Relaxed crystal structures

Cs2TeBr6 (Fm-3m), relaxed in PBE:
{"group": "Fm-3m", "cell": {"a": 11.333}, "sites": [["Cs", "8c", 0.25, 0.25, 0.25], ["Te", "4a", 0, 0, 0], ["Br", "24e", 0.2419, 0, 0]]}

Cs2HfBr6 (Fm-3m), relaxed in PBE:
{"group": "Fm-3m", "cell": {"a": 11.234}, "sites": [["Cs", "8c", 0.25, 0.25, 0.25], ["Hf", "4a", 0, 0, 0], ["Br", "24e", 0.2344, 0, 0]]}

Cs2HfI6 (Fm-3m), relaxed in PBE:
{"group": "Fm-3m", "cell": {"a": 12.008}, "sites": [["Cs", "8c", 0.25, 0.25, 0.25], ["Hf", "4a", 0, 0, 0], ["I", "24e", 0.2386, 0, 0]]}

Tl2HfBr6 (Fm-3m), relaxed in PBE:
{"group": "Fm-3m", "cell": {"a": 10.765}, "sites": [["Tl", "8c", 0.25, 0.25, 0.25], ["Hf", "4a", 0, 0, 0], ["Br", "24e", 0.2436, 0, 0]]}

Tl2PtCl6 (Fm-3m), relaxed in PBE:
{"group": "Fm-3m", "cell": {"a": 10.079}, "sites": [["Tl", "8c", 0.25, 0.25, 0.25], ["Pt", "4a", 0, 0, 0], ["Cl", "24e", 0.2327, 0, 0]]}

Tl2SnCl6 (Fm-3m), relaxed in PBE:
{"group": "Fm-3m", "cell": {"a": 10.274}, "sites": [["Tl", "8c", 0.25, 0.25, 0.25], ["Sn", "4a", 0, 0, 0], ["Cl", "24e", 0.2404, 0, 0]]}

Tl2SiBr6 (Fm-3m), relaxed in PBE:
{"group": "Fm-3m", "cell": {"a": 10.458}, "sites": [["Tl", "8c", 0.25, 0.25, 0.25], ["Si", "4a", 0, 0, 0], ["Br", "24e", 0.2322, 0, 0]]}

Ba2MgBr6 (Fm-3m), relaxed in PBE:
{"group": "Fm-3m", "cell": {"a": 10.401}, "sites": [["Ba", "8c", 0.25, 0.25, 0.25], ["Mg", "4a", 0, 0, 0], ["Br", "24e", 0.2514, 0, 0]]}

Tl2TeBr6 (Fm-3m), relaxed in PBE:
{"group": "Fm-3m", "cell": {"a": 10.888}, "sites": [["Tl", "8c", 0.25, 0.25, 0.25], ["Te", "4a", 0, 0, 0], ["Br", "24e", 0.2505, 0, 0]]}

Tl2HfBr6 (P21/c), no spin, relaxed in PBE:
{"group": "P2_1/n", "cell": {"a": 7.559, "b": 8.435, "c": 10.503, "beta": 91.53}, "sites": [["Hf", "2a", 0, 0, 0], ["Tl", "4e", -0.0194, 0.5943, 0.2539], ["Br", "4e", 0.0892, -0.0214, 0.2432], ["Br", "4e", 0.2888, 0.1659, -0.0419], ["Br", "4e", 0.1697, -0.2658, -0.0451]]}

Tl2HfI6 (Fm-3m), relaxed in PBE:
{"group": "Fm-3m", "cell": {"a": 11.573}, "sites": [["Tl", "8c", 0.25, 0.25, 0.25], ["Hf", "4a", 0, 0, 0], ["I", "24e", 0.2461, 0, 0]]}
